Relaxed surfaces of GaIn4Na5Mg10Te20 (Pmn21)

Miller indices refer to the conventional cell with roughly a = 46.0 Å, b = 8.0 Å, c = 7.6 Å. A slab's termination, or an adsorbate's site, needn't be the most stable one. Unless it was free, the lattice is the bulk crystal's, which may come from another functional.

A (010) slab (4 Ga, 16 In, 40 Mg, 20 Na and 80 Te atoms), relaxed in r2SCAN+rVV10:
160
Lattice="7.5256 0 0 0 47.4054 0 0 0 28.4458" pbc="T T F"
Te 4.217 0 7.285
Te 4.201 9.512 7.295
Te 4.201 37.893 7.295
Na 7.217 0 7.388
Na 7.2 9.522 7.41
Te 4.197 19.036 7.404
Te 4.197 28.369 7.404
Na 7.2 37.883 7.41
Na 7.201 19.097 7.586
Na 7.201 28.309 7.586
Te 4.681 14.274 7.835
Te 4.681 33.131 7.835
Te 4.69 4.737 7.856
Te 4.69 42.668 7.856
Te 4.95 23.703 7.983
In 7.293 4.755 8.57
In 7.271 14.271 8.599
In 7.271 33.134 8.599
In 7.293 42.651 8.57
Ga 7.354 23.703 8.75
Mg 3.922 2.168 8.888
Te 1.035 2.371 8.919
Te 1.022 7.144 8.926
Mg 3.905 7.314 8.862
Mg 3.898 11.707 8.865
Mg 3.896 16.813 8.931
Mg 3.896 30.592 8.931
Mg 3.898 35.698 8.865
Mg 3.905 40.091 8.862
Te 1.022 40.261 8.926
Te 1.035 45.034 8.919
Mg 3.922 45.238 8.888
Te 1.014 11.887 8.958
Te 1.014 16.646 9.011
Mg 3.944 21.21 8.998
Mg 3.944 26.195 8.998
Te 1.014 30.76 9.011
Te 1.014 35.518 8.958
Te 1.037 21.492 9.113
Te 1.037 25.913 9.113
Te 4.799 7.227 11.526
Te 4.799 11.749 11.529
Te 4.799 35.657 11.529
Te 4.799 40.178 11.526
Te 4.825 2.137 11.563
Mg 0.1 2.285 11.57
Mg 0.061 7.18 11.57
Mg 0.06 11.815 11.605
Te 4.804 16.727 11.593
Te 4.804 30.678 11.593
Mg 0.06 35.591 11.605
Mg 0.061 40.225 11.57
Mg 0.1 45.12 11.57
Te 4.825 45.268 11.563
Mg 0.064 16.663 11.661
Te 4.815 21.252 11.664
Te 4.815 26.153 11.664
Mg 0.064 30.743 11.661
Mg 0.074 21.35 11.77
Mg 0.074 26.055 11.77
Te 1.26 0 12.636
Ga 3.897 0 12.739
Te 1.043 9.489 12.739
Te 1.043 37.916 12.739
Te 0.793 4.738 12.794
Na 3.822 4.689 12.786
In 3.846 9.486 12.83
Te 1.051 18.977 12.817
Te 1.051 28.429 12.817
In 3.846 37.919 12.83
Te 0.793 42.667 12.794
Na 3.822 42.717 12.786
Te 0.789 14.224 12.891
Na 3.807 14.222 12.879
In 3.853 18.973 12.925
In 3.853 28.432 12.925
Te 0.789 33.181 12.891
Na 3.807 33.184 12.879
Na 3.829 23.703 13.057
Te 0.816 23.703 13.151
Te 4.578 0 15.294
Na 0.066 0 15.389
In 0.09 4.73 15.52
In 0.09 42.676 15.52
Te 4.814 4.726 15.629
Na 0.044 9.481 15.567
Te 4.552 9.479 15.555
In 0.083 14.216 15.616
In 0.083 33.189 15.616
Na 0.044 37.924 15.567
Te 4.552 37.927 15.555
Te 4.814 42.679 15.629
Te 4.806 14.214 15.707
Na 0.059 19.014 15.659
Te 4.556 18.964 15.652
Ga 0.135 23.703 15.707
Na 0.059 28.391 15.659
Te 4.556 28.441 15.652
Te 4.806 33.192 15.707
Te 5.023 23.703 15.81
Mg 3.837 2.353 16.676
Mg 3.837 45.053 16.676
Te 1.052 2.451 16.782
Mg 3.827 7.04 16.785
Mg 3.823 11.888 16.841
Mg 3.823 35.517 16.841
Mg 3.827 40.365 16.785
Te 1.052 44.955 16.782
Te 1.041 6.975 16.853
Te 1.036 11.954 16.917
Te 1.036 16.475 16.92
Mg 3.824 16.523 16.875
Mg 3.863 21.417 16.876
Te 1.063 21.566 16.882
Te 1.063 25.84 16.882
Mg 3.863 25.988 16.876
Te 1.036 30.93 16.92
Mg 3.824 30.883 16.875
Te 1.036 35.452 16.917
Te 1.041 40.43 16.853
Te 4.8 2.211 19.333
Te 4.8 45.195 19.333
Mg 0.181 2.492 19.448
Te 4.777 7.057 19.435
Te 4.777 40.349 19.435
Mg 0.181 44.913 19.448
Mg 0.133 6.889 19.514
Te 4.777 11.816 19.488
Te 4.785 16.558 19.52
Te 4.798 21.332 19.526
Te 4.798 26.074 19.526
Te 4.785 30.847 19.52
Te 4.777 35.59 19.488
Mg 0.133 40.516 19.514
Mg 0.135 11.996 19.581
Mg 0.142 16.388 19.584
Mg 0.159 21.535 19.558
Mg 0.159 25.87 19.558
Mg 0.142 31.017 19.584
Mg 0.135 35.41 19.581
Ga 3.591 0 19.696
In 3.508 9.431 19.847
In 3.508 37.974 19.847
In 3.53 18.948 19.876
In 3.53 28.457 19.876
Te 1.187 0 20.463
Te 0.918 9.428 20.611
Te 0.928 18.966 20.59
Te 0.928 28.44 20.59
Te 0.918 37.977 20.611
Na 3.438 4.606 20.859
Na 3.438 42.8 20.859
Te 0.434 4.667 21.042
Na 3.437 14.18 21.035
Na 3.437 33.225 21.035
Te 0.434 42.739 21.042
Na 3.454 23.703 21.058
Te 0.438 14.19 21.15
Te 0.454 23.703 21.161
Te 0.438 33.215 21.15

A (010) slab (4 Ga, 16 In, 40 Mg, 20 Na and 80 Te atoms), relaxed in r2SCAN+rVV10:
160
Lattice="7.5256 0 0 0 47.4054 0 0 0 28.0521" pbc="T T F"
Te 4.59 7.174 7.145
Te 4.6 11.739 7.103
Te 4.611 16.721 7.149
Te 4.611 30.685 7.149
Te 4.6 35.666 7.103
Te 4.59 40.232 7.145
Te 4.626 21.277 7.206
Te 4.626 26.128 7.206
Te 4.612 2.137 7.358
Te 4.612 45.268 7.358
Mg 7.105 7.133 8.044
Mg 7.104 11.819 8.029
Mg 7.104 35.586 8.029
Mg 7.105 40.272 8.044
Mg 7.113 16.644 8.085
Mg 7.113 30.761 8.085
Mg 7.169 2.273 8.155
Mg 7.108 21.325 8.197
Mg 7.108 26.08 8.197
Mg 7.169 45.132 8.155
Te 0.983 9.477 8.381
Te 0.983 37.928 8.381
Te 1.171 0 8.452
In 3.857 9.471 8.476
Te 0.993 18.977 8.478
In 3.867 18.984 8.53
Te 0.993 28.428 8.478
In 3.867 28.421 8.53
In 3.857 37.935 8.476
Ga 3.892 0 8.611
Na 3.885 14.219 8.675
Na 3.885 33.187 8.675
Te 0.798 4.738 8.827
Na 3.896 4.715 8.767
Te 0.793 14.219 8.813
Na 3.886 23.703 8.837
Te 0.793 33.187 8.813
Te 0.798 42.667 8.827
Na 3.896 42.69 8.767
Te 0.802 23.703 9.065
Te 4.598 0 11.196
Te 4.597 9.488 11.234
Te 4.597 37.917 11.234
Na 0.143 0 11.345
Na 0.135 9.488 11.315
Te 4.599 18.976 11.289
Te 4.599 28.43 11.289
Na 0.135 37.917 11.315
Na 0.146 19.008 11.424
Na 0.146 28.398 11.424
In 0.069 14.211 11.544
In 0.069 33.195 11.544
In 0.083 4.753 11.56
Te 4.799 14.221 11.599
Ga 0.107 23.703 11.623
Te 4.799 33.184 11.599
In 0.083 42.652 11.56
Te 4.816 4.734 11.687
Te 5 23.703 11.7
Te 4.816 42.671 11.687
Mg 3.868 11.801 12.646
Mg 3.868 35.604 12.646
Mg 3.883 2.282 12.663
Mg 3.877 7.182 12.658
Mg 3.873 16.638 12.659
Mg 3.888 21.315 12.66
Mg 3.888 26.091 12.66
Mg 3.873 30.767 12.659
Mg 3.877 40.223 12.658
Mg 3.883 45.123 12.663
Te 1.086 2.471 12.774
Te 1.082 7.036 12.777
Te 1.072 11.941 12.786
Te 1.077 16.482 12.776
Te 1.078 21.562 12.757
Te 1.078 25.843 12.757
Te 1.077 30.923 12.776
Te 1.072 35.465 12.786
Te 1.082 40.37 12.777
Te 1.086 44.935 12.774
Te 4.841 2.141 15.295
Te 4.84 7.22 15.276
Te 4.835 11.762 15.267
Te 4.844 16.667 15.275
Te 4.849 21.232 15.278
Te 4.849 26.173 15.278
Te 4.844 30.738 15.275
Te 4.835 35.643 15.267
Te 4.84 40.185 15.276
Te 4.841 45.265 15.295
Mg 0.125 2.388 15.392
Mg 0.11 7.064 15.393
Mg 0.105 11.901 15.406
Mg 0.114 16.52 15.394
Mg 0.12 21.42 15.389
Mg 0.12 25.985 15.389
Mg 0.114 30.885 15.394
Mg 0.105 35.504 15.406
Mg 0.11 40.341 15.393
Mg 0.125 45.017 15.392
Te 1.237 0 16.352
Ga 3.87 0 16.429
Te 1.053 18.969 16.365
Te 1.053 28.437 16.365
Te 1.037 9.482 16.453
In 3.832 9.492 16.508
In 3.845 18.95 16.492
In 3.845 28.456 16.492
Te 1.037 37.924 16.453
In 3.832 37.914 16.508
Na 3.909 4.695 16.628
Na 3.909 42.71 16.628
Na 3.897 14.214 16.738
Na 3.905 23.703 16.707
Na 3.897 33.191 16.738
Te 0.836 4.727 16.764
Te 0.834 14.214 16.818
Te 0.834 33.191 16.818
Te 0.836 42.679 16.764
Te 0.836 23.703 16.856
Te 4.565 0 18.987
Na 0.123 0 19.215
Te 4.556 9.484 19.239
Te 4.561 18.964 19.225
Te 4.561 28.441 19.225
Te 4.556 37.921 19.239
Na 0.133 18.988 19.285
Na 0.133 28.418 19.285
Na 0.122 9.484 19.377
Ga 0.129 23.703 19.441
Na 0.122 37.921 19.377
In 0.104 4.718 19.522
In 0.104 42.687 19.522
Te 4.756 4.725 19.574
In 0.094 14.232 19.576
Te 4.934 23.703 19.6
In 0.094 33.173 19.576
Te 4.756 42.68 19.574
Te 4.746 14.225 19.671
Te 4.746 33.18 19.671
Mg 3.346 2.378 19.855
Mg 3.406 21.43 19.897
Mg 3.406 25.976 19.897
Mg 3.346 45.028 19.855
Mg 3.35 7.059 19.967
Mg 3.342 11.883 20.023
Mg 3.342 16.569 20.009
Mg 3.342 30.836 20.009
Mg 3.342 35.522 20.023
Mg 3.35 40.347 19.967
Te 0.849 21.565 20.694
Te 0.849 25.84 20.694
Te 0.863 2.426 20.846
Te 0.863 44.98 20.846
Te 0.848 6.982 20.903
Te 0.837 11.964 20.949
Te 0.827 16.529 20.907
Te 0.827 30.876 20.907
Te 0.837 35.442 20.949
Te 0.848 40.424 20.903

A (100) slab (2 Ga, 8 In, 20 Mg, 10 Na and 40 Te atoms), relaxed in r2SCAN+rVV10 with the first 64 atoms held:
80
Lattice="7.5256 0 0 0 7.8857 0 0 0 59.9809" pbc="T T F"
Te 4.727 5.242 12.216
Mg 3.76 2.635 12.273
Mg 7.516 5.246 12.327
Te 0.972 2.646 12.4
In 7.516 1.39 14.677
Te 4.726 1.599 14.684
Te 0.755 6.581 14.678
Na 3.801 6.607 14.749
Te 0.985 2.649 16.948
Mg 0.019 5.254 17.041
Mg 3.774 2.583 17.118
Te 4.742 5.213 17.265
Te 4.522 1.073 19.385
Na 0.029 1.172 19.385
Te 1.16 6.267 19.385
Ga 3.79 6.415 19.385
Te 4.742 5.213 21.506
Mg 3.774 2.583 21.653
Mg 0.019 5.254 21.73
Te 0.985 2.649 21.823
Na 3.801 6.607 24.022
In 7.516 1.39 24.094
Te 4.726 1.599 24.087
Te 0.755 6.581 24.093
Te 0.972 2.646 26.371
Mg 7.516 5.246 26.444
Mg 3.76 2.635 26.498
Te 4.727 5.242 26.555
In 3.744 6.489 28.838
Na 0.022 1.259 28.868
Te 4.513 1.296 28.851
Te 0.955 6.283 28.853
Te 4.737 5.234 31.113
Mg 3.76 2.632 31.205
Mg 7.523 5.253 31.268
Te 0.975 2.652 31.361
In 7.506 1.397 33.636
Te 4.718 1.603 33.62
Te 0.751 6.59 33.623
Na 3.785 6.627 33.605
Te 0.965 2.643 35.919
Mg 3.753 2.639 36.029
Mg 7.523 5.25 35.976
Te 4.735 5.24 36.102
Te 4.518 1.304 38.381
Te 0.963 6.287 38.386
In 3.754 6.496 38.38
Na 0.039 1.279 38.451
Mg 3.782 2.632 40.743
Te 4.748 5.237 40.651
Mg 0.011 5.302 40.821
Te 0.98 2.673 40.968
Ga 0.027 1.471 43.088
Te 4.922 1.619 43.088
Na 3.792 6.714 43.088
Te 0.759 6.813 43.088
Te 0.98 2.673 45.208
Mg 3.782 2.632 45.433
Mg 0.011 5.302 45.355
Te 4.748 5.237 45.526
Na 0.039 1.279 47.725
Te 4.518 1.304 47.795
Te 0.963 6.287 47.79
In 3.754 6.496 47.797
Te 0.908 2.507 7.034
Te 4.696 5.333 7.534
Mg 3.321 2.976 8.059
Mg 7.344 4.701 8.06
Na 0.129 1.338 9.704
Te 4.565 1.32 9.942
In 3.789 6.493 9.898
Te 0.971 6.341 9.967
Te 4.691 5.252 50.097
Mg 3.812 2.592 50.189
Mg 7.495 5.262 50.214
Te 0.998 2.665 50.268
In 7.138 0.978 51.933
Na 3.641 6.781 52.536
Te 0.58 6.451 52.649
Te 4.672 1.767 52.682

A (310) slab (4 Ga, 16 In, 40 Mg, 20 Na and 80 Te atoms), relaxed in r2SCAN+rVV10:
160
Lattice="7.5256 0 0 0 52.9805 0 0 0 29.844" pbc="T T F"
Te 4.698 25.958 7.401
Te 4.951 18.171 7.534
Te 0.914 20.829 7.596
Te 0.609 29.11 7.637
Na 3.648 28.795 7.748
Ga 7.355 18.632 8.28
Mg 3.556 20.405 8.326
Mg 7.167 26.667 8.284
Te 0.917 0.499 8.715
Te 4.699 5.651 8.756
Te 4.712 50.646 8.834
Te 0.666 8.758 9.066
Te 4.296 13.841 9.067
Na 3.731 8.523 9.226
Na 7.31 13.895 9.286
Mg 3.511 0.033 9.531
In 7.319 51.123 9.501
Mg 7.19 6.305 9.612
Mg 3.991 16.438 9.628
Te 1.051 16.828 9.566
Te 0.961 24.709 9.732
In 3.767 24.905 9.741
Te 4.74 22.229 9.92
Mg -0.001 22.129 9.975
In 0.094 30.333 10.063
Te 0.924 32.997 10.083
Te 4.764 30.256 10.205
Te 4.73 38.21 10.242
Te 4.34 46.28 10.443
Te 0.714 41.246 10.522
Na 7.353 46.212 10.632
Na 3.784 41.065 10.733
Mg 3.5 32.589 10.863
Te 1.06 49.158 10.868
Te 0.969 4.289 10.999
Mg 7.268 38.758 11.008
Mg 3.971 48.88 10.988
Mg -0.001 1.707 11.123
In 3.775 4.502 11.054
Te 4.738 1.808 11.158
In 0.048 9.858 11.529
Mg 3.835 12.641 11.468
Te 4.761 9.975 11.713
Te 1.016 12.471 11.698
Te 4.787 17.841 11.927
Mg 0.054 17.908 12.005
Te 0.799 20.63 12.225
Te 4.594 26.008 12.183
Na 3.823 20.664 12.33
Mg 3.824 28.708 12.34
Te 1.036 28.908 12.276
Te 1.026 36.679 12.293
Na 0.131 26.027 12.372
Mg 0.047 34.055 12.524
Te 4.789 34.294 12.538
In 3.817 36.956 12.494
Mg 3.887 45.154 12.88
In 0.087 42.298 12.995
Te 1.071 44.913 13.11
Te 4.809 42.499 13.246
Te 0.789 0.083 13.3
Te 4.819 50.237 13.314
Mg 0.102 50.311 13.264
Na 3.835 0.108 13.506
Te 4.573 5.59 13.512
Na 0.095 5.545 13.635
Mg 3.8 8.307 13.722
Te 1.015 8.403 13.715
Te 4.81 13.762 13.888
Te 1.064 16.193 13.915
Mg 0.064 13.565 14.045
In 3.854 16.344 14.099
Ga 0.147 21.833 14.507
Mg 3.875 24.527 14.468
Te 1.087 24.247 14.597
Te 5.049 21.974 14.68
Mg 0.062 29.936 14.677
Te 4.792 29.86 14.668
Te 0.833 32.638 14.849
Na 0.137 37.912 14.884
Na 3.899 32.755 14.96
Te 4.595 38.029 14.995
Mg 3.825 40.732 15.167
Te 1.03 40.807 15.176
Te 4.85 46.42 15.247
Te 1.286 48.694 15.164
Ga 3.909 48.834 15.337
Mg 0.112 46.141 15.376
In 0.092 1.343 15.745
Mg 3.826 4.122 15.799
Te 4.827 1.494 15.929
Te 1.047 3.925 15.956
Te 4.778 9.284 16.129
Mg 0.037 9.38 16.122
Na 3.858 12.142 16.209
Te 0.81 12.097 16.332
Na 0.072 17.579 16.338
Te 4.552 17.604 16.544
Te 1.056 20.43 16.53
Mg 3.864 20.357 16.58
Te 1.046 28.169 16.598
Te 4.834 25.755 16.734
In 3.85 28.37 16.849
Mg 0.124 25.513 16.964
Te 1.026 36.374 17.306
Mg 3.81 36.613 17.32
In 0.054 33.712 17.35
Mg 0.061 41.96 17.504
Na 3.894 44.64 17.472
Na 0.061 50.003 17.514
Te 4.789 33.988 17.551
Te 4.799 41.76 17.568
Te 4.561 50.038 17.619
Te 0.832 44.66 17.661
Mg 3.817 52.76 17.839
Te 1.024 52.827 17.917
Te 4.779 5.216 18.147
Te 0.998 7.712 18.131
In 3.81 7.83 18.315
Mg 0.072 5.047 18.376
Te 0.975 15.879 18.686
Mg 3.762 15.98 18.721
In 0.013 13.185 18.79
Te 4.731 13.398 18.845
Mg 3.505 31.909 18.836
Mg 0.208 21.788 18.856
Te 4.823 21.509 18.976
Mg 7.263 38.078 18.981
Na 0.022 29.603 19.111
Na 3.59 24.456 19.212
Te 4.476 29.422 19.322
Te 0.577 24.388 19.401
Te 0.967 32.458 19.602
Te 1.001 40.412 19.639
Te 4.687 37.671 19.761
In 3.857 40.335 19.781
Te 0.977 48.438 19.924
Mg 3.762 48.538 19.869
In 0.004 45.763 20.103
Te 4.724 45.959 20.112
Mg 0.228 1.249 20.216
Mg 3.427 11.382 20.232
Te 4.814 0.859 20.278
Mg 7.274 17.654 20.313
In 3.556 19.544 20.343
Na 3.547 3.793 20.558
Na 7.494 9.164 20.618
Te 0.534 3.846 20.777
Te 4.429 8.929 20.778
Te 0.95 20.021 21.01
Te 0.936 12.037 21.088
Te 4.68 17.188 21.129
Mg 7.318 50.263 21.518
Mg 3.404 44.001 21.56
Ga 3.592 52.036 21.564
Na 7.411 41.872 22.096
Te 4.371 41.558 22.207
Te 4.677 49.839 22.248
Te 1.189 52.497 22.31
Te 0.935 44.71 22.443

A (210) slab (4 Ga, 16 In, 40 Mg, 20 Na and 80 Te atoms), relaxed in r2SCAN+rVV10 with the first 96 atoms held:
160
Lattice="7.5256 0 0 0 49.9601 0 0 0 31.6565" pbc="T T F"
Mg 7.523 12.421 11.832
Te 4.735 12.537 11.782
Na 0.039 24.805 11.837
Te 4.518 24.88 11.839
Te 4.727 37.344 11.842
Mg 7.516 37.45 11.811
In 7.516 49.888 11.92
Te 0.963 15.035 12.054
Te 4.726 49.947 12.12
Mg 3.76 2.601 12.342
In 3.754 15.095 12.254
Te 0.965 27.639 12.332
Te 0.755 40.103 12.335
Na 3.801 40.178 12.337
Te 0.972 2.485 12.392
Mg 3.753 27.532 12.363
Te 4.522 45.32 13.105
Na 0.029 45.351 13.199
Mg 7.523 7.955 13.321
Mg 7.523 32.875 13.34
Te 4.737 33.017 13.273
Te 4.737 7.801 13.351
Ga 0.027 20.466 13.483
Te 4.922 20.512 13.623
Te 0.955 35.492 13.555
In 3.744 35.571 13.745
Te 0.751 10.611 13.845
Mg 3.782 23.057 13.844
Mg 3.774 47.948 13.823
Te 0.985 48.13 13.831
Na 3.785 10.606 13.886
Te 0.98 22.857 13.954
Mg 7.516 3.375 14.837
Te 4.727 3.479 14.798
Te 4.518 15.946 14.811
Na 0.039 16.005 14.764
Mg 7.523 28.407 14.824
Te 4.735 28.284 14.854
In 7.516 40.952 14.893
Te 0.955 5.988 15.06
Te 4.726 41.025 15.088
In 3.744 6.039 15.26
Mg 3.782 18.607 15.324
Te 0.98 18.833 15.293
Mg 3.774 43.646 15.254
Te 0.751 31.063 15.352
Na 3.785 31.091 15.381
Te 0.985 43.505 15.37
Te 4.748 23.967 16.286
Na 0.022 36.381 16.275
Te 4.513 36.409 16.305
Mg 0.019 48.865 16.332
In 7.506 11.473 16.397
Mg 0.011 23.826 16.402
Te 4.742 48.638 16.364
Te 4.718 11.524 16.597
Te 0.963 26.447 16.568
Te 0.755 1.565 16.846
Mg 3.753 14.137 16.82
In 3.754 26.52 16.764
Mg 3.76 39.065 16.833
Te 0.972 39.188 16.803
Na 3.801 1.506 16.892
Te 0.965 14.033 16.858
Te 4.742 44.615 17.702
Na 0.022 6.906 17.771
Te 4.513 6.901 17.811
Te 4.748 19.342 17.825
Mg 0.011 19.524 17.834
Mg 0.019 44.415 17.812
In 7.506 31.901 17.911
Te 1.16 46.96 18.033
Te 4.718 31.98 18.102
Ga 3.79 47.006 18.174
Mg 3.76 9.557 18.336
Te 0.975 9.711 18.306
Mg 3.76 34.597 18.316
Te 0.975 34.455 18.384
Na 3.792 22.121 18.458
Te 0.759 22.152 18.551
Mg 7.523 14.91 19.314
Te 4.735 15.027 19.264
Na 0.039 27.294 19.319
Te 4.518 27.369 19.321
Te 4.727 39.833 19.325
Mg 7.516 39.94 19.293
In 7.516 2.417 19.402
Te 0.963 17.525 19.537
Te 4.726 2.477 19.602
In 3.754 17.584 19.737
Mg 3.76 5.091 19.825
Mg 3.753 30.022 19.846
Te 0.965 30.128 19.814
Te 0.755 42.592 19.818
Na 3.801 42.667 19.82
Te 0.972 4.975 19.875
Te 4.613 38.364 7.479
Te 0.834 41.18 7.801
In 7.219 38.749 8.209
Te 4.117 33.795 8.538
Mg 3.453 40.647 8.485
Na 7.113 33.835 8.666
Te 4.651 46.128 8.734
Te 4.654 8.717 8.961
Te 0.867 11.565 9.27
Te 0.95 36.603 9.295
Te 0.59 49.227 9.288
Mg 3.848 36.336 9.382
Mg 7.193 46.706 9.526
Na 3.645 48.941 9.455
In 7.254 9.122 9.695
Mg 3.463 10.969 9.976
Te 4.237 4.154 10.106
Na 7.245 4.154 10.175
Te 4.682 16.666 10.192
Te 4.707 42.203 10.308
Te 4.587 29.485 10.43
Mg 7.505 42.013 10.4
Te 1.118 44.53 10.464
Mg 3.828 32.208 10.731
Ga 3.757 44.713 10.664
Te 0.996 7.025 10.842
Te 0.942 32.072 10.825
Mg 3.913 6.689 10.898
Na 3.707 19.449 11.027
Te 0.651 19.793 11.047
Mg 7.162 17.286 11.088
In 7.174 29.694 11.146
In 3.412 37.778 20.511
Mg 3.4 0.226 20.568
Te 4.414 47.679 20.609
Na 7.47 48.023 20.63
Te 4.759 10.487 20.814
Mg 0.15 10.823 20.758
Te 4.705 35.4 20.831
Mg 0.065 35.263 20.926
Ga 7.52 22.759 20.993
Te 4.881 22.942 21.193
Te 0.824 37.987 21.226
Te 0.944 25.269 21.348
Mg 3.742 25.459 21.256
Te 0.92 0.846 21.464
Na 3.483 13.358 21.481
Te 0.474 13.358 21.55
Mg 7.226 6.543 21.681
In 3.491 8.39 21.962
Mg 3.43 20.766 22.131
Na 7.408 18.531 22.201
Mg 0.085 31.136 22.274
Te 4.63 5.946 22.387
Te 4.353 18.245 22.369
Te 4.713 30.869 22.361
Te 0.891 8.795 22.696
Te 0.889 21.344 22.923
Na 3.35 33.637 22.99
Te 0.354 33.677 23.119
Mg 7.216 26.825 23.172
In 3.456 28.723 23.447
Te 4.597 26.292 23.855
Te 0.851 29.108 24.177

A (110) slab (4 Ga, 16 In, 40 Mg, 20 Na and 80 Te atoms), relaxed in r2SCAN+rVV10 with the first 96 atoms held:
160
Lattice="7.5256 0 0 0 48.0568 0 0 0 32.989" pbc="T T F"
Mg 3.774 1.366 12.025
In 7.516 42.346 11.992
Te 0.985 1.545 12.062
Te 4.726 42.387 12.197
Mg 7.523 15.933 12.305
Te 4.735 16.056 12.274
Na 3.792 23.189 12.582
Na 0.022 37.615 12.647
Te 0.759 23.205 12.68
Te 4.513 37.638 12.68
Mg 3.774 44.95 12.769
Te 0.963 18.481 12.932
Te 0.985 44.793 12.862
Te 4.737 11.133 13.087
Mg 7.523 11.29 13.081
In 3.754 18.508 13.139
In 7.506 32.935 13.565
Mg 3.76 40.18 13.615
Te 0.972 40.306 13.605
Te 4.727 6.638 13.843
Te 4.718 32.984 13.766
Mg 7.516 6.53 13.865
Te 0.751 13.832 14.013
Na 3.785 13.821 14.052
Na 0.039 28.165 14.239
Te 4.518 28.239 14.252
Te 0.975 35.385 14.43
Mg 3.76 35.535 14.385
Te 0.955 9.076 14.493
Te 4.742 1.653 14.643
Mg 0.019 1.881 14.646
In 3.744 9.095 14.698
Ga 0.027 23.623 15.189
Mg 3.753 30.778 15.183
Te 0.965 30.887 15.169
Te 4.922 23.647 15.335
Te 4.742 45.527 15.338
Mg 0.019 45.312 15.416
Te 0.755 4.429 15.568
Na 3.801 4.364 15.605
Na 0.039 19.017 15.76
Te 4.518 18.952 15.797
Mg 3.782 26.126 15.949
Te 0.98 25.911 16.027
Te 1.16 47.791 16.03
Te 4.727 40.551 16.196
Mg 7.516 40.661 16.182
Ga 3.79 47.815 16.176
In 7.506 14.286 16.667
Mg 3.782 21.5 16.719
Te 0.98 21.729 16.723
Te 4.718 14.305 16.873
Te 4.737 36.053 16.936
Mg 7.523 35.903 16.981
Te 0.755 43.199 17.113
Na 3.801 43.273 17.127
Na 0.022 9.561 17.313
Te 4.513 9.55 17.353
Te 0.965 16.743 17.522
Mg 3.753 16.851 17.5
Te 0.955 38.454 17.6
Te 4.735 31.132 17.76
Mg 7.523 31.259 17.75
In 3.744 38.503 17.8
In 7.516 4.873 18.226
Mg 3.76 12.092 18.284
Te 0.975 12.248 18.278
Te 4.726 4.9 18.433
Te 4.748 26.645 18.504
Mg 0.011 26.488 18.596
Te 4.522 0.176 18.686
Te 0.751 33.8 18.685
Na 3.785 33.823 18.719
Na 0.029 0.192 18.783
Te 0.972 7.325 19.091
Mg 3.76 7.448 19.06
Te 0.963 29.051 19.168
Te 4.748 21.836 19.304
Mg 0.011 22.015 19.34
In 3.754 29.092 19.373
Mg 3.774 2.66 19.804
Te 0.985 2.839 19.84
In 7.516 43.64 19.771
Te 4.726 43.681 19.976
Mg 7.523 17.227 20.084
Te 4.735 17.35 20.053
Na 3.792 24.483 20.361
Na 0.022 38.909 20.425
Te 0.759 24.499 20.458
Te 4.513 38.932 20.459
Mg 3.774 46.244 20.548
Te 0.985 46.087 20.64
Te 0.963 19.775 20.711
Te 4.737 12.427 20.866
Mg 7.523 12.584 20.86
In 3.754 19.802 20.918
Te 4.859 22.162 7.401
Te 4.116 17.52 7.714
Na 7.117 17.655 7.913
Ga 7.264 22.408 8.243
Te 0.828 24.7 8.247
Mg 3.488 24.12 8.779
Te 4.6 12.963 8.942
Mg 3.874 19.912 8.914
Te 0.952 20.309 8.978
Te 4.126 8.228 9.286
Na 7.118 8.251 9.383
Mg 3.826 15.624 9.646
In 7.194 13.094 9.668
Te 0.944 15.498 9.7
Te 4.633 29.782 9.709
Te 4.603 3.644 10.502
Mg 3.839 10.651 10.466
Te 0.951 10.84 10.476
Mg 7.138 30.163 10.678
Te 4.694 25.428 10.8
Mg 7.471 25.259 10.927
Te 0.609 32.658 10.875
Te 4.155 46.957 10.918
Na 3.677 32.425 10.95
Na 7.141 46.975 11.079
In 7.195 3.772 11.229
Mg 3.838 6.315 11.192
Te 0.95 6.168 11.252
Te 0.922 27.806 11.335
Te 4.72 20.55 11.493
Mg 7.507 20.709 11.637
In 3.717 28.021 11.577
Mg 3.737 41.494 21.341
In 7.483 34.031 21.364
Te 0.944 41.598 21.43
Te 4.685 34.242 21.598
Mg 0.063 7.672 21.734
Te 4.701 7.809 21.678
In 3.411 10.203 21.693
Na 3.353 15.095 21.741
Te 0.363 15.117 21.849
Na 7.458 29.597 21.991
Te 4.384 29.386 22.06
Mg 3.707 36.774 22.1
Te 0.923 36.629 22.165
Mg 3.386 31.88 22.265
Te 4.728 3.04 22.431
Te 0.824 10.34 22.437
Mg 0.113 3.333 22.455
Te 4.722 46.767 23.149
Ga 3.505 0.944 23.177
Te 0.874 32.259 23.222
Mg 0.103 46.532 23.262
Na 3.347 5.662 23.486
Te 0.349 5.752 23.636
Te 1.1 1.073 23.926
Te 4.687 41.963 23.973
Mg 0.053 42.246 24.001
Mg 7.192 37.894 24.192
Te 4.581 37.228 24.784
In 3.427 39.689 24.753
Na 3.341 44.629 24.973
Te 0.338 44.645 25.198
Te 0.835 39.964 25.579
